Relaxed structures from a DFT study of the fcc Ir(111) / 4 atomic planes of rock-salt TiN(001) / fcc Ir(111) junction

They can include metastable forms and reference structures, such as a clean host or a free molecule. Learned potentials proposed many of the starting structures, and made any amorphous part.

The stack (Ir149N44Ti44), relaxed in r2SCAN under constraints:
237
Lattice="9.6897 0 0 2.9572 10.4357 0 0 0 43" pbc="T T F"
Ir 4.089 0.236 6.5
Ir 6.696 0.888 6.5
Ir 9.303 1.54 6.5
Ir 2.221 2.192 6.5
Ir 4.828 2.844 6.5
Ir 7.435 3.497 6.5
Ir 10.043 4.149 6.5
Ir 2.96 4.801 6.5
Ir 5.568 5.453 6.5
Ir 8.175 6.106 6.5
Ir 10.782 6.758 6.5
Ir 3.7 7.41 6.5
Ir 6.307 8.062 6.5
Ir 8.914 8.715 6.5
Ir 11.521 9.367 6.5
Ir 4.439 10.019 6.5
Ir 8.19 0.449 8.727
Ir 1.107 1.102 8.727
Ir 3.715 1.754 8.727
Ir 6.322 2.406 8.727
Ir 8.929 3.058 8.727
Ir 1.847 3.71 8.727
Ir 4.454 4.363 8.727
Ir 7.061 5.015 8.727
Ir 9.669 5.667 8.727
Ir 2.586 6.319 8.727
Ir 5.193 6.972 8.727
Ir 7.801 7.624 8.727
Ir 10.408 8.276 8.727
Ir 3.325 8.928 8.727
Ir 5.933 9.581 8.727
Ir 8.54 10.233 8.727
Ir 9.692 0.014 10.943
Ir 2.607 0.661 10.938
Ir 3.331 3.269 10.942
Ir 5.947 3.919 10.935
Ir 11.165 5.223 10.937
Ir 4.089 5.877 10.908
Ir 6.697 6.539 10.903
Ir 9.301 7.202 10.91
Ir 11.882 7.858 10.92
Ir 4.806 8.498 10.918
Ir 7.419 9.143 10.916
Ir 10.032 9.8 10.937
Ir 5.208 1.314 10.953
Ir 7.817 1.971 10.96
Ir 10.418 2.615 10.953
Ir 8.561 4.572 10.95
Ir 4.102 0.196 13.144
Ir 5.591 5.451 13.09
Ir 8.197 6.101 13.061
Ir 10.787 6.737 13.094
Ir 3.653 7.371 13.054
Ir 6.27 8.009 13.128
Ir 6.688 0.863 13.181
Ir 9.317 1.516 13.193
Ir 2.251 2.176 13.177
Ir 4.851 2.852 13.178
Ir 7.46 3.473 13.236
Ir 10.086 4.125 13.216
Ir 2.984 4.809 13.192
Ir 8.906 8.671 13.18
Ir 11.511 9.339 13.204
Ir 4.466 9.993 13.226
Ir 4.668 4.678 15.339
Ir 4.544 7.791 15.342
Ir 2.973 0.854 15.374
Ir 6.106 2.239 15.361
Ir 8.912 3.054 15.377
Ir 1.989 3.772 15.374
Ir 7.902 5.68 15.448
Ir 7.312 8.636 15.377
Ir 10.004 9.603 15.383
Ir 3.056 10.374 15.379
Ti 5.041 0.101 17.211
Ti 7.942 1.027 17.242
Ti 4.067 2.864 17.229
Ti 7.004 3.863 17.249
Ti 9.918 4.854 17.181
Ti 3.057 5.768 17.195
Ti 6.065 6.672 17.179
Ti 9.035 7.627 17.199
Ti 11.836 8.566 17.203
Ti 5.067 9.581 17.227
Ti 1.139 1.945 17.267
N 5.06 4.814 17.317
N 10.895 6.705 17.273
N 4.107 7.642 17.303
N 0.186 0.066 17.37
N 3.099 1.013 17.364
N 6.01 1.963 17.352
N 8.923 2.908 17.378
N 2.118 3.852 17.36
N 7.98 5.76 17.437
N 7.047 8.606 17.358
N 9.934 9.555 17.363
Ti 5.036 4.804 19.339
N 3.126 5.755 19.312
N 6.035 6.703 19.326
Ti 4.097 7.659 19.322
N 8.964 7.658 19.334
Ti 7.029 8.606 19.333
N 11.862 8.599 19.338
Ti 0.182 0.053 19.386
N 5.038 0.064 19.352
Ti 3.097 1.015 19.397
N 7.946 1.011 19.371
N 1.167 1.962 19.375
Ti 6.013 1.961 19.4
N 4.08 2.91 19.351
Ti 8.931 2.919 19.4
Ti 2.141 3.858 19.367
N 6.991 3.86 19.37
N 9.911 4.81 19.357
Ti 7.994 5.757 19.373
Ti 10.896 6.702 19.389
N 5.08 9.55 19.359
Ti 9.94 9.549 19.365
Ti 3.11 5.779 21.435
Ti 6.028 6.71 21.435
N 0.192 0.068 21.529
Ti 5.041 0.065 21.485
N 3.102 1.014 21.52
Ti 7.951 1.003 21.503
Ti 1.162 1.965 21.499
N 6.014 1.958 21.519
Ti 4.074 2.912 21.475
N 8.925 2.906 21.532
Ti 6.992 3.842 21.482
N 2.143 3.863 21.502
N 5.06 4.804 21.473
Ti 9.914 4.81 21.496
N 7.975 5.748 21.487
N 10.884 6.706 21.53
Ti 8.977 7.646 21.455
N 4.107 7.661 21.469
N 7.018 8.607 21.473
Ti 11.868 8.598 21.479
N 9.933 9.55 21.505
Ti 5.082 9.561 21.483
N 3.128 5.768 23.406
N 6.041 6.704 23.369
N 8.959 7.646 23.405
N 5.035 0.05 23.509
N 7.945 1 23.533
N 1.171 1.971 23.534
N 4.082 2.921 23.509
N 6.973 3.856 23.51
N 9.892 4.821 23.531
N 11.875 8.597 23.518
N 5.103 9.554 23.502
Ti 5.997 1.951 23.643
Ti 5.046 4.839 23.634
Ti 7.956 5.767 23.648
Ti 4.124 7.641 23.646
Ti 7.033 8.573 23.639
Ti 0.2 0.086 23.689
Ti 3.108 1.023 23.655
Ti 8.91 2.883 23.669
Ti 2.162 3.899 23.656
Ti 10.889 6.708 23.712
Ti 9.926 9.516 23.682
Ir 3.168 5.785 25.442
Ir 6.042 6.689 25.403
Ir 8.897 7.573 25.434
Ir 7.817 0.846 25.526
Ir 1.282 2.227 25.526
Ir 4.094 3.102 25.517
Ir 6.839 3.919 25.523
Ir 9.613 4.742 25.54
Ir 2.471 8.662 25.526
Ir 5.233 9.511 25.515
Ir 7.963 10.353 25.516
Ir 1.913 0.926 27.724
Ir 4.537 1.59 27.699
Ir 7.167 2.262 27.712
Ir 9.77 2.934 27.722
Ir 2.68 3.541 27.679
Ir 5.295 4.188 27.703
Ir 7.911 4.869 27.726
Ir 4.121 8.759 27.742
Ir 6.742 9.43 27.724
Ir 9.368 10.098 27.712
Ir 9.011 0.277 27.753
Ir 10.505 5.541 27.815
Ir 3.409 6.18 27.849
Ir 11.2 8.107 27.824
Ir 6.01 6.822 27.852
Ir 8.608 7.473 27.859
Ir 3.042 2.049 29.946
Ir 4.912 0.098 29.975
Ir 7.522 0.749 29.975
Ir 0.436 1.397 29.957
Ir 5.643 2.702 29.952
Ir 8.247 3.354 29.962
Ir 1.17 3.999 29.974
Ir 3.781 4.651 29.962
Ir 6.391 5.305 29.975
Ir 9.005 5.96 30.002
Ir 1.927 6.615 30.015
Ir 4.526 7.28 30.01
Ir 7.114 7.94 30.001
Ir 9.718 8.586 29.992
Ir 2.642 9.223 29.995
Ir 5.258 9.881 29.985
Ir 3.416 0.532 32.189
Ir 6.023 1.185 32.189
Ir 8.63 1.837 32.189
Ir 1.548 2.489 32.189
Ir 4.155 3.141 32.189
Ir 6.762 3.794 32.189
Ir 9.369 4.446 32.189
Ir 2.287 5.098 32.189
Ir 4.894 5.75 32.189
Ir 7.501 6.402 32.189
Ir 10.109 7.055 32.189
Ir 3.026 7.707 32.189
Ir 5.633 8.359 32.189
Ir 8.241 9.011 32.189
Ir 10.848 9.664 32.189
Ir 3.766 10.316 32.189
Ir 9.004 0.319 34.416
Ir 1.922 0.971 34.416
Ir 4.529 1.623 34.416
Ir 7.136 2.275 34.416
Ir 9.744 2.927 34.416
Ir 2.661 3.58 34.416
Ir 5.268 4.232 34.416
Ir 7.876 4.884 34.416
Ir 10.483 5.536 34.416
Ir 3.4 6.189 34.416
Ir 6.008 6.841 34.416
Ir 8.615 7.493 34.416
Ir 11.222 8.145 34.416
Ir 4.14 8.798 34.416
Ir 6.747 9.45 34.416
Ir 9.354 10.102 34.416

The stack (Ir155N44Ti44), relaxed in r2SCAN under constraints:
243
Lattice="9.6897 0 0 2.9572 10.4357 0 0 0 43" pbc="T T F"
Ir 4.089 0.236 6.5
Ir 6.696 0.888 6.5
Ir 9.303 1.54 6.5
Ir 2.221 2.192 6.5
Ir 4.828 2.844 6.5
Ir 7.435 3.497 6.5
Ir 10.043 4.149 6.5
Ir 2.96 4.801 6.5
Ir 5.568 5.453 6.5
Ir 8.175 6.106 6.5
Ir 10.782 6.758 6.5
Ir 3.7 7.41 6.5
Ir 6.307 8.062 6.5
Ir 8.914 8.715 6.5
Ir 11.521 9.367 6.5
Ir 4.439 10.019 6.5
Ir 8.19 0.449 8.727
Ir 1.107 1.102 8.727
Ir 3.715 1.754 8.727
Ir 6.322 2.406 8.727
Ir 8.929 3.058 8.727
Ir 1.847 3.71 8.727
Ir 4.454 4.363 8.727
Ir 7.061 5.015 8.727
Ir 9.669 5.667 8.727
Ir 2.586 6.319 8.727
Ir 5.193 6.972 8.727
Ir 7.801 7.624 8.727
Ir 10.408 8.276 8.727
Ir 3.325 8.928 8.727
Ir 5.933 9.581 8.727
Ir 8.54 10.233 8.727
Ir 9.688 0.021 10.904
Ir 2.608 0.676 10.901
Ir 5.21 1.333 10.91
Ir 7.816 1.982 10.928
Ir 10.425 2.631 10.937
Ir 6.681 6.524 10.946
Ir 9.288 7.173 10.93
Ir 11.901 7.819 10.922
Ir 4.82 8.468 10.927
Ir 7.426 9.133 10.927
Ir 10.032 9.797 10.915
Ir 3.347 3.279 10.967
Ir 5.953 3.925 10.981
Ir 8.553 4.579 10.973
Ir 11.16 5.229 10.958
Ir 4.08 5.876 10.955
Ir 4.099 0.231 13.093
Ir 6.696 0.886 13.102
Ir 9.302 1.53 13.121
Ir 8.925 8.699 13.119
Ir 11.541 9.355 13.074
Ir 4.455 10.01 13.071
Ir 2.241 2.156 13.169
Ir 10.056 4.129 13.179
Ir 2.972 4.801 13.198
Ir 5.567 5.458 13.217
Ir 8.157 6.114 13.193
Ir 10.774 6.754 13.153
Ir 3.697 7.384 13.196
Ir 6.316 8.039 13.173
Ir 4.847 2.804 13.25
Ir 7.458 3.464 13.268
Ir 8.196 0.441 15.269
Ir 1.105 1.08 15.322
Ir 10.424 8.3 15.316
Ir 3.323 8.957 15.279
Ir 5.927 9.593 15.258
Ir 8.554 10.238 15.256
Ir 1.841 3.713 15.37
Ir 4.441 4.377 15.393
Ir 7.076 5.069 15.398
Ir 9.689 5.71 15.364
Ir 3.711 1.703 15.597
Ir 6.35 2.413 15.645
Ir 8.969 3.074 15.596
Ir 2.556 6.331 15.603
Ir 7.817 7.683 15.633
Ir 5.178 6.981 15.666
Ti 8.759 0.923 17.69
N 3.773 0.969 17.739
Ti 1.904 1.924 17.676
Ti 4.746 2.891 17.733
Ti 7.624 3.789 17.739
Ti 10.592 4.697 17.666
Ti 9.624 7.455 17.668
Ti 2.755 8.463 17.712
N 6.679 1.878 17.784
N 9.577 2.827 17.807
Ti 3.895 5.605 17.76
Ti 6.784 6.5 17.757
N 1.942 6.562 17.818
N 4.849 7.5 17.796
N 7.756 8.414 17.757
Ti 5.674 9.409 17.757
Ti 8.798 10.399 17.757
N 10.634 9.431 17.938
N 3.851 10.375 17.927
N 2.853 3.772 18.011
N 8.666 5.616 18.039
N 5.762 4.695 18.064
Ti 3.801 0.892 19.856
N 8.637 0.91 19.886
Ti 6.714 1.845 19.9
N 1.858 1.855 19.879
N 4.78 2.789 19.92
Ti 9.606 2.822 19.908
N 7.692 3.737 19.946
Ti 2.816 3.765 19.936
N 10.605 4.693 19.931
N 3.828 5.648 19.947
Ti 1.902 6.577 19.941
Ti 4.815 7.534 19.935
N 9.66 7.531 19.925
N 2.88 8.476 19.906
Ti 7.733 8.475 19.896
N 5.794 9.436 19.871
Ti 10.62 9.424 19.917
Ti 3.834 10.385 19.899
N 8.684 10.381 19.872
Ti 5.769 4.696 19.991
Ti 8.698 5.636 19.967
N 6.745 6.592 19.955
N 3.804 0.887 22.019
Ti 8.651 0.902 21.999
Ti 1.872 1.832 21.989
Ti 4.776 2.763 22.029
N 9.622 2.798 22.048
Ti 2.854 8.493 22.025
Ti 5.778 9.43 21.979
Ti 8.692 10.378 21.985
N 6.712 1.843 22.057
N 2.847 3.744 22.075
Ti 7.688 3.731 22.073
N 5.765 4.691 22.118
Ti 10.602 4.701 22.066
Ti 3.841 5.648 22.064
N 8.676 5.646 22.129
N 1.896 6.594 22.085
Ti 6.759 6.598 22.084
N 4.807 7.536 22.072
Ti 9.648 7.551 22.069
N 7.717 8.483 22.066
N 10.624 9.436 22.078
N 3.85 10.377 22.051
N 1.875 1.836 23.937
N 8.643 0.905 23.975
N 4.792 2.774 23.975
N 7.707 3.729 24.101
N 10.627 4.694 24.084
N 3.823 5.629 24.089
N 6.737 6.583 24.104
N 9.65 7.55 24.101
N 2.876 8.497 24.073
N 5.771 9.431 24.062
N 8.682 10.392 24.08
Ti 3.789 0.886 24.214
Ti 9.649 2.77 24.213
Ti 2.861 3.705 24.214
Ti 5.755 4.654 24.248
Ti 1.906 6.601 24.222
Ti 4.792 7.543 24.21
Ti 7.698 8.482 24.235
Ti 10.633 9.478 24.217
Ti 3.846 10.405 24.201
Ti 6.711 1.826 24.277
Ti 8.685 5.669 24.262
Ir 8.679 0.913 26.009
Ir 1.874 1.812 25.973
Ir 4.736 2.706 26.002
Ir 7.997 3.804 26.101
Ir 10.754 4.644 26.092
Ir 3.797 5.492 26.091
Ir 6.608 6.43 26.093
Ir 9.765 7.798 26.093
Ir 2.882 8.666 26.085
Ir 5.629 9.483 26.091
Ir 8.406 10.315 26.106
Ir 11.156 9.092 28.248
Ir 9.642 3.874 28.313
Ir 2.573 4.546 28.295
Ir 5.2 5.212 28.282
Ir 7.801 5.825 28.316
Ir 10.391 6.479 28.291
Ir 3.325 7.144 28.269
Ir 5.955 7.815 28.284
Ir 8.557 8.485 28.29
Ir 4.084 9.74 28.271
Ir 6.7 10.422 28.296
Ir 6.337 0.658 28.386
Ir 8.931 1.295 28.419
Ir 1.841 1.938 28.423
Ir 4.437 2.589 28.428
Ir 7.028 3.223 28.392
Ir 2.223 0.421 30.545
Ir 3.701 5.65 30.544
Ir 6.31 6.3 30.542
Ir 8.913 6.949 30.525
Ir 11.52 7.601 30.516
Ir 4.431 8.254 30.521
Ir 7.035 8.905 30.532
Ir 9.648 9.55 30.543
Ir 12.26 10.203 30.532
Ir 4.837 1.076 30.573
Ir 7.448 1.731 30.585
Ir 10.047 2.397 30.58
Ir 2.945 3.056 30.571
Ir 5.549 3.701 30.561
Ir 8.163 4.339 30.565
Ir 10.778 4.997 30.555
Ir 7.807 0.214 32.758
Ir 0.725 0.866 32.758
Ir 3.332 1.518 32.758
Ir 5.939 2.171 32.758
Ir 8.546 2.823 32.758
Ir 1.464 3.475 32.758
Ir 4.071 4.127 32.758
Ir 6.678 4.78 32.758
Ir 9.286 5.432 32.758
Ir 2.203 6.084 32.758
Ir 4.81 6.736 32.758
Ir 7.418 7.388 32.758
Ir 10.025 8.041 32.758
Ir 2.942 8.693 32.758
Ir 5.55 9.345 32.758
Ir 8.157 9.997 32.758
Ir 3.706 0 34.986
Ir 6.313 0.652 34.986
Ir 8.92 1.305 34.986
Ir 1.838 1.957 34.986
Ir 4.445 2.609 34.986
Ir 7.053 3.261 34.986
Ir 9.66 3.914 34.986
Ir 2.577 4.566 34.986
Ir 5.185 5.218 34.986
Ir 7.792 5.87 34.986
Ir 10.399 6.522 34.986
Ir 3.317 7.175 34.986
Ir 5.924 7.827 34.986
Ir 8.531 8.479 34.986
Ir 11.138 9.131 34.986
Ir 4.056 9.784 34.986

The stack (Ir151N44Ti44), relaxed in r2SCAN under constraints:
239
Lattice="9.6897 0 0 2.9572 10.4357 0 0 0 43" pbc="T T F"
Ir 4.089 0.236 6.5
Ir 6.696 0.888 6.5
Ir 9.303 1.54 6.5
Ir 2.221 2.192 6.5
Ir 4.828 2.844 6.5
Ir 7.435 3.497 6.5
Ir 10.043 4.149 6.5
Ir 2.96 4.801 6.5
Ir 5.568 5.453 6.5
Ir 8.175 6.106 6.5
Ir 10.782 6.758 6.5
Ir 3.7 7.41 6.5
Ir 6.307 8.062 6.5
Ir 8.914 8.715 6.5
Ir 11.521 9.367 6.5
Ir 4.439 10.019 6.5
Ir 8.19 0.449 8.727
Ir 1.107 1.102 8.727
Ir 3.715 1.754 8.727
Ir 6.322 2.406 8.727
Ir 8.929 3.058 8.727
Ir 1.847 3.71 8.727
Ir 4.454 4.363 8.727
Ir 7.061 5.015 8.727
Ir 9.669 5.667 8.727
Ir 2.586 6.319 8.727
Ir 5.193 6.972 8.727
Ir 7.801 7.624 8.727
Ir 10.408 8.276 8.727
Ir 3.325 8.928 8.727
Ir 5.933 9.581 8.727
Ir 8.54 10.233 8.727
Ir 9.688 0.004 10.942
Ir 2.612 0.66 10.915
Ir 5.223 1.314 10.9
Ir 7.823 1.98 10.905
Ir 10.411 2.639 10.915
Ir 3.324 3.285 10.924
Ir 5.938 3.923 10.92
Ir 8.554 4.58 10.931
Ir 11.166 5.233 10.941
Ir 4.086 5.883 10.941
Ir 7.424 9.134 10.943
Ir 6.689 6.533 10.959
Ir 9.296 7.184 10.97
Ir 11.897 7.837 10.964
Ir 4.811 8.488 10.955
Ir 10.035 9.786 10.954
Ir 4.113 0.24 13.103
Ir 6.706 0.88 13.064
Ir 9.306 1.521 13.064
Ir 2.216 2.173 13.059
Ir 4.806 2.807 13.09
Ir 7.417 3.458 13.173
Ir 10.038 4.129 13.19
Ir 2.976 4.797 13.203
Ir 5.577 5.412 13.162
Ir 8.167 6.061 13.191
Ir 10.791 6.725 13.216
Ir 3.732 7.396 13.204
Ir 6.334 8.068 13.195
Ir 8.934 8.679 13.242
Ir 11.55 9.323 13.215
Ir 4.476 10.003 13.191
Ir 5.763 3.353 15.39
Ir 8.531 4.202 15.397
Ir 1.572 5.048 15.397
Ir 4.373 5.97 15.386
Ir 7.54 7.362 15.388
Ir 10.347 8.226 15.402
Ir 3.403 9.051 15.392
Ir 6.178 9.876 15.382
Ir 6.445 0.462 15.47
Ir 9.336 1.383 15.514
Ir 2.501 2.27 15.487
Ti 4.499 1.397 17.207
Ti 3.528 4.208 17.239
Ti 6.459 5.214 17.228
Ti 5.471 8.014 17.25
Ti 1.559 0.456 17.273
Ti 7.425 2.334 17.27
Ti 10.322 3.269 17.278
Ti 9.362 6.148 17.255
Ti 2.56 7.087 17.271
Ti 8.416 9.028 17.268
Ti 11.301 9.97 17.279
N 5.479 3.287 17.396
N 8.402 4.249 17.413
N 1.595 5.18 17.406
N 4.508 6.13 17.377
N 7.424 7.099 17.379
N 10.335 8.053 17.411
N 3.538 8.987 17.41
N 6.456 9.951 17.394
N 6.424 0.462 17.504
N 2.567 2.334 17.517
N 9.341 1.395 17.553
N 1.586 0.444 19.45
N 4.491 1.397 19.42
N 7.406 2.356 19.437
Ti 5.468 3.298 19.431
N 10.314 3.298 19.445
N 3.537 4.243 19.403
Ti 1.606 5.2 19.439
N 6.446 5.195 19.376
Ti 4.519 6.134 19.409
N 9.358 6.147 19.396
N 2.573 7.09 19.393
Ti 7.423 7.096 19.418
N 5.488 8.037 19.385
Ti 10.321 8.05 19.444
N 8.397 8.99 19.418
Ti 6.473 9.934 19.429
Ti 6.429 0.464 19.487
Ti 9.336 1.398 19.493
Ti 2.562 2.336 19.459
Ti 8.379 4.247 19.451
Ti 3.547 8.975 19.452
N 11.317 9.934 19.452
Ti 3.53 4.261 21.52
Ti 6.441 5.192 21.492
N 4.504 6.138 21.541
Ti 9.358 6.16 21.52
Ti 2.548 7.088 21.506
N 7.42 7.089 21.528
Ti 5.497 8.035 21.503
N 3.563 8.987 21.543
Ti 1.593 0.449 21.591
N 6.431 0.442 21.567
Ti 4.485 1.399 21.56
N 9.343 1.399 21.623
N 2.563 2.356 21.586
Ti 7.414 2.355 21.561
N 5.471 3.302 21.557
Ti 10.316 3.3 21.567
N 8.381 4.249 21.567
N 1.592 5.194 21.559
N 10.331 8.054 21.608
Ti 8.405 8.983 21.557
N 6.474 9.934 21.578
Ti 11.321 9.926 21.593
N 3.521 4.257 23.544
N 1.634 0.471 23.584
Ti 6.412 0.531 23.633
N 4.504 1.409 23.593
N 7.426 2.364 23.602
N 10.318 3.302 23.593
N 6.428 5.196 23.558
N 9.349 6.156 23.568
Ti 7.392 7.022 23.619
N 2.549 7.087 23.564
N 5.474 8.02 23.555
Ti 3.597 8.892 23.608
N 8.357 8.97 23.621
Ti 2.588 2.401 23.739
Ti 5.468 3.368 23.678
Ti 8.373 4.25 23.686
Ti 1.572 5.201 23.676
Ti 4.491 6.103 23.693
N 11.399 9.945 23.668
Ti 9.359 1.414 23.798
Ti 10.309 8.069 23.816
Ti 6.485 9.913 23.754
Ir 1.937 0.612 25.577
Ir 4.645 1.675 25.601
Ir 7.31 2.524 25.617
Ir 10.275 3.334 25.601
Ir 3.506 4.389 25.564
Ir 6.45 5.379 25.584
Ir 9.269 6.157 25.587
Ir 2.398 6.998 25.593
Ir 5.14 7.911 25.576
Ir 7.902 8.547 25.615
Ir 12.109 9.796 25.651
Ir 9.654 10.32 26.011
Ir 7.774 6.713 27.728
Ir 8.875 2.194 27.835
Ir 4.369 3.436 27.846
Ir 7.004 4.108 27.84
Ir 9.638 4.753 27.827
Ir 2.562 5.418 27.814
Ir 5.158 6.079 27.788
Ir 10.394 7.337 27.829
Ir 3.314 8.048 27.796
Ir 1.007 0.201 27.9
Ir 3.591 0.847 27.87
Ir 6.233 1.56 27.897
Ir 1.775 2.802 27.869
Ir 5.922 8.692 27.892
Ir 8.465 9.309 28.011
Ir 11.13 9.961 28.035
Ir 6.64 0.005 30.142
Ir 9.238 0.659 30.127
Ir 2.159 1.291 30.106
Ir 4.767 1.949 30.106
Ir 7.383 2.606 30.098
Ir 9.994 3.249 30.096
Ir 2.909 3.904 30.077
Ir 5.511 4.557 30.057
Ir 8.119 5.207 30.063
Ir 10.728 5.851 30.079
Ir 3.65 6.505 30.067
Ir 6.257 7.152 30.063
Ir 8.872 7.794 30.083
Ir 11.483 8.444 30.101
Ir 4.401 9.114 30.088
Ir 6.996 9.784 30.12
Ir 5.15 0.423 32.299
Ir 7.757 1.076 32.299
Ir 0.675 1.728 32.299
Ir 3.282 2.38 32.299
Ir 5.889 3.032 32.299
Ir 8.497 3.685 32.299
Ir 1.414 4.337 32.299
Ir 4.021 4.989 32.299
Ir 6.629 5.641 32.299
Ir 9.236 6.293 32.299
Ir 2.153 6.946 32.299
Ir 4.761 7.598 32.299
Ir 7.368 8.25 32.299
Ir 9.975 8.902 32.299
Ir 2.893 9.555 32.299
Ir 5.5 10.207 32.299
Ir 1.049 0.21 34.526
Ir 3.656 0.862 34.526
Ir 6.264 1.514 34.526
Ir 8.871 2.166 34.526
Ir 1.788 2.819 34.526
Ir 4.396 3.471 34.526
Ir 7.003 4.123 34.526
Ir 9.61 4.775 34.526
Ir 2.528 5.427 34.526
Ir 5.135 6.08 34.526
Ir 7.742 6.732 34.526
Ir 10.349 7.384 34.526
Ir 3.267 8.036 34.526
Ir 5.874 8.689 34.526
Ir 8.481 9.341 34.526
Ir 11.089 9.993 34.526
